Computed properties of FePt7Si2 (I4/mmm)

FePt7Si2 was modelled from MnPt7Si2 (I4/mmm; itself a constructed crystal) by replacing Mn by Fe.

How was it computed?
We optimised the atoms and lattice with plane-wave PBEsol in VASP, keeping the symmetry. For comparison we relaxed it with the machine-learned potential MACE-MPA-0.

Computing times, on virtual CPUs of a shared Intel Xeon server
Method | k-points | One run
PBEsol (VASP) | 8×8×8 | not given
MACE-MPA-0 | n/a | under 1 s on 1 CPU
PBEsol+DMFT (w2dynamics) | 10×10×10 | 11 min on 8 CPUs
One run is the wall time to compute the 10-atom cell from scratch, at fixed geometry with those k-points, plus any analysis of its bands, orbitals and charges, which differs between methods. DMFT's k-points and times are for primitive cells, which can have fewer atoms, and one run covers its bands and all the iterations of its loop.

The anisotropy is the energy with the spins across an axis, as a mean over such directions, less that with them along it. Here that axis is the crystal's main axis of symmetry. It is the spin-orbit part alone, with no dipolar or shape energy, for a perfectly ordered crystal at 0 K, from the magnetic force theorem on a finer k-mesh than the one listed (in the first method, 16×16×16). In tests on 17 metals, PBEsol gave the measured sign for 16, but came within a factor of two for only 10. The spins were started parallel, and another order may lie lower.

Where are the atoms?
The crystal is tetragonal (I4/mmm). Its primitive cell in POSCAR format:
FePt7Si2
1.0
0 0 -3.9314
0 -3.9314 0
-9.6681 1.9657 -1.9657
Si Fe Pt
2 1 7
Direct
0.3261 0.6739 0.3478
0.6739 0.3261 0.6522
0 0 0
0.5 0.5 0
0.75 0.75 0.5
0.25 0.25 0.5
0.6002 0.8998 0.7995
0.3998 0.1002 0.2005
0.1002 0.3998 0.7995
0.8998 0.6002 0.2005

What does the calculation predict?
Property | PBEsol | MACE-MPA-0
Formation energy (eV/atom) | −0.514 | −0.514
Spin moment per atom (μB) | 0.42 | n/a
Volume per atom (Å³) | 14.94 | 15.39
Magnetocrystalline anisotropy (positive for an easy axis), in meV/atom | −0.180 | n/a

It has no band gap in PBEsol, and the states at the Fermi level are mainly Pt d and Fe d. Dynamical mean-field theory (PBEsol+DMFT in w2dynamics; U = 6.6 eV and J = 0.82 eV on Fe d) describes the paramagnet at 600 K. Such results depend on U and J. The paramagnet is a bad metal, in which d electrons of Fe scatter too strongly to form quasiparticles, so it has no mass enhancement. It has unscreened d moments of up to 3.0 μB.

What is known of its stability?
At 0 K, MACE-MPA-0 finds no imaginary vibration in a supercell of 40 atoms.